Relaxed structures from a DFT study of a free-standing (011) film of 8 cation layers cut from monoclinic (P21/c) ZrO2; with 5 H2O taken up on each face per 38 Å² cell

They can include metastable forms, forms that only their symmetry keeps from distorting, and reference structures, such as a clean host or a free molecule. Many lattices were held, and may come from another functional. Learned potentials proposed many of the starting structures, and made any amorphous part.

A film (20 H, 42 O and 16 Zr atoms), relaxed in r2SCAN+rVV10:
78
Lattice="5.1297 0 0 0.84 7.3948 0 0 0 35.6" pbc="T T F"
H 2.254 6.847 7.012
O 2.307 6.562 7.925
H 1.585 0.003 8.509
H 1.255 5.527 8.79
O 4.272 2.339 8.923
H 3.938 3.256 8.92
H 3.218 5.339 8.879
H 0.941 1.688 9.12
H 3.474 1.807 9.118
O 0.964 4.84 9.43
O 1.692 1.173 9.462
H 5.083 4.894 9.533
O 3.573 4.892 9.669
H 4.361 6.846 10.296
H 5.13 2.845 10.445
O 3.561 0.095 11.015
O 0.605 2.987 11.21
Zr 2.23 4.576 11.283
Zr 1.765 1.078 11.577
O 1.683 6.537 11.574
O 3.018 2.726 11.948
O 3.909 5.072 12.389
Zr 5.167 6.609 12.864
O 0.258 1.207 13.111
Zr 4.641 3.206 13.189
O 1.112 4.629 13.268
O 2.691 0.407 13.422
O 3.435 3.629 14.743
O 5.82 6.645 14.893
Zr 1.415 0.744 14.983
O 0.69 2.769 15.115
Zr 1.789 4.733 15.316
O 3.055 6.288 15.738
O 3.042 1.293 16.13
Zr 4.276 2.841 16.588
O 5.367 4.812 16.799
Zr 4.69 6.841 16.883
O 0.285 0.915 16.984
O 2.612 3.951 17.154
O 3.462 7.249 18.449
O 4.949 2.89 18.618
Zr 1.385 4.359 18.72
O 5.837 6.388 18.803
Zr 0.957 0.966 19.014
O 2.193 2.513 19.471
O 3.018 4.912 19.866
Zr 4.285 6.468 20.287
O 4.544 1.035 20.487
Zr 3.819 3.06 20.619
O 5.383 4.553 20.709
O 1.799 0.178 20.86
O 2.54 3.393 22.18
O 4.961 6.569 22.335
Zr 0.592 0.596 22.413
O 4.975 2.596 22.492
Zr 0.906 4.588 22.739
O 2.164 6.125 23.211
O 2.214 1.076 23.656
Zr 3.467 2.722 24.023
O 4.389 4.66 24.028
Zr 3.843 6.622 24.32
O 4.628 0.814 24.392
O 1.672 3.707 24.586
H 5.232 0.957 25.157
H 1.715 4.353 25.304
O 2.498 6.303 25.931
O 3.541 2.627 26.139
H 0.988 6.303 26.069
O 5.107 6.358 26.173
H 1.759 1.994 26.484
H 4.292 2.113 26.481
H 1.294 0.545 26.683
O 0.96 1.463 26.68
H 2.852 5.856 26.721
H 4.815 5.67 26.812
H 3.646 3.797 27.091
O 3.762 4.634 27.675
H 3.812 4.348 28.588

A film (20 H, 42 O and 16 Zr atoms), relaxed in r2SCAN+rVV10:
78
Lattice="5.1297 0 0 0.84 7.3948 0 0 0 35.5" pbc="T T F"
H 3.433 7.23 6.998
O 3.297 0.37 7.386
H 5.682 7.1 7.559
O 1.446 6.77 7.825
H 2.838 0.798 8.143
H 0.947 0.071 8.442
H 1.256 5.511 8.671
H 3.282 4.022 8.808
H 1.296 2.088 9.05
O 1.089 4.693 9.257
O 1.674 1.263 9.372
H 5.223 4.615 9.358
O 3.681 4.241 9.657
H 4.676 7.225 10.051
H 4.976 3.1 10.478
O 3.548 0.084 10.932
O 0.562 2.978 11.134
Zr 2.248 4.513 11.189
O 1.663 6.491 11.401
Zr 1.748 1.045 11.474
O 2.929 2.669 12.013
O 3.928 5.016 12.249
Zr 5.175 6.563 12.751
O 0.243 1.166 13.016
Zr 4.644 3.175 13.128
O 1.112 4.627 13.19
O 2.643 0.27 13.306
O 3.463 3.669 14.677
O 5.803 6.619 14.801
Zr 1.41 0.708 14.883
O 0.692 2.741 15.014
Zr 1.779 4.713 15.234
O 3.021 6.273 15.705
O 3.064 1.271 15.981
Zr 4.274 2.823 16.505
O 5.356 4.794 16.72
Zr 4.691 6.827 16.791
O 0.288 0.906 16.895
O 2.586 3.89 17.07
O 3.48 7.275 18.362
O 4.94 2.873 18.535
Zr 1.378 4.345 18.639
O 5.84 6.378 18.713
Zr 0.953 0.955 18.927
O 2.175 2.505 19.415
O 3.029 4.904 19.755
Zr 4.286 6.463 20.2
O 4.54 1.027 20.406
Zr 3.819 3.052 20.534
O 5.384 4.549 20.624
O 1.788 0.15 20.772
O 2.546 3.401 22.096
O 4.958 6.56 22.25
Zr 0.59 0.588 22.329
O 4.976 2.591 22.406
Zr 0.904 4.584 22.655
O 2.158 6.121 23.136
O 2.217 1.071 23.561
Zr 3.467 2.718 23.937
O 4.388 4.655 23.947
Zr 3.842 6.616 24.237
O 4.627 0.809 24.307
O 1.668 3.697 24.501
H 5.232 0.952 25.071
H 1.709 4.338 25.223
O 2.502 6.298 25.852
H 0.992 6.295 25.984
O 3.538 2.619 26.053
O 5.111 6.35 26.087
H 1.759 1.987 26.399
H 4.289 2.104 26.394
H 1.292 0.539 26.601
O 0.959 1.457 26.594
H 2.857 5.852 26.642
H 4.82 5.66 26.724
H 3.65 3.789 27.005
O 3.77 4.624 27.591
H 3.839 4.334 28.502

A film (20 H, 42 O and 16 Zr atoms), relaxed in r2SCAN+rVV10:
78
Lattice="5.1297 0 0 0.84 7.3948 0 0 0 35.5" pbc="T T F"
H 2.223 6.844 7.003
O 2.293 6.553 7.914
H 2.416 7.386 8.5
H 1.242 5.519 8.781
O 4.27 2.325 8.915
H 3.936 3.243 8.911
H 3.205 5.318 8.858
H 0.939 1.677 9.113
H 3.471 1.794 9.111
O 0.95 4.831 9.421
O 1.69 1.161 9.454
H 5.069 4.882 9.521
O 3.56 4.869 9.646
H 4.377 6.86 10.273
H 5.126 2.83 10.434
O 3.564 0.093 11.006
O 0.601 2.973 11.198
Zr 2.225 4.563 11.266
Zr 1.761 1.066 11.57
O 1.681 6.524 11.558
O 3.008 2.714 11.949
O 3.913 5.058 12.361
Zr 5.165 6.595 12.85
O 0.251 1.195 13.102
Zr 4.638 3.198 13.177
O 1.111 4.621 13.256
O 2.68 0.378 13.41
O 3.443 3.645 14.734
O 5.812 6.632 14.882
Zr 1.408 0.735 14.973
O 0.688 2.762 15.098
Zr 1.78 4.72 15.307
O 3.035 6.28 15.759
O 3.057 1.284 16.083
Zr 4.274 2.836 16.577
O 5.356 4.807 16.795
Zr 4.689 6.84 16.869
O 0.289 0.918 16.971
O 2.584 3.902 17.143
O 3.485 7.305 18.437
O 4.937 2.885 18.611
Zr 1.376 4.359 18.715
O 5.841 6.394 18.785
Zr 0.951 0.969 19.001
O 2.158 2.523 19.533
O 3.051 4.915 19.792
Zr 4.289 6.476 20.274
O 4.533 1.053 20.492
Zr 3.819 3.088 20.62
O 5.394 4.573 20.705
O 1.757 0.116 20.827
O 2.586 3.534 22.199
O 4.956 6.564 22.317
Zr 0.583 0.621 22.378
O 4.983 2.631 22.486
Zr 0.89 4.632 22.756
O 2.139 6.175 23.265
O 2.305 1.127 23.478
Zr 3.476 2.753 24.021
O 4.4 4.702 24.103
Zr 3.82 6.684 24.327
O 4.667 0.824 24.377
O 1.668 3.7 24.571
H 0.265 0.665 25.021
H 1.33 3.927 25.441
O 2.377 6.99 25.832
O 3.505 2.533 26.132
O 4.99 6.472 26.249
H 0.854 6.577 26.15
H 4.141 1.884 26.456
H 1.864 0.006 26.64
H 4.845 5.663 26.836
H 2.161 2.347 27.053
H 4.08 3.792 27.118
O 1.337 2.236 27.607
O 4.638 4.366 27.698
H 5.421 3.797 27.813
H 1.659 2.065 28.497
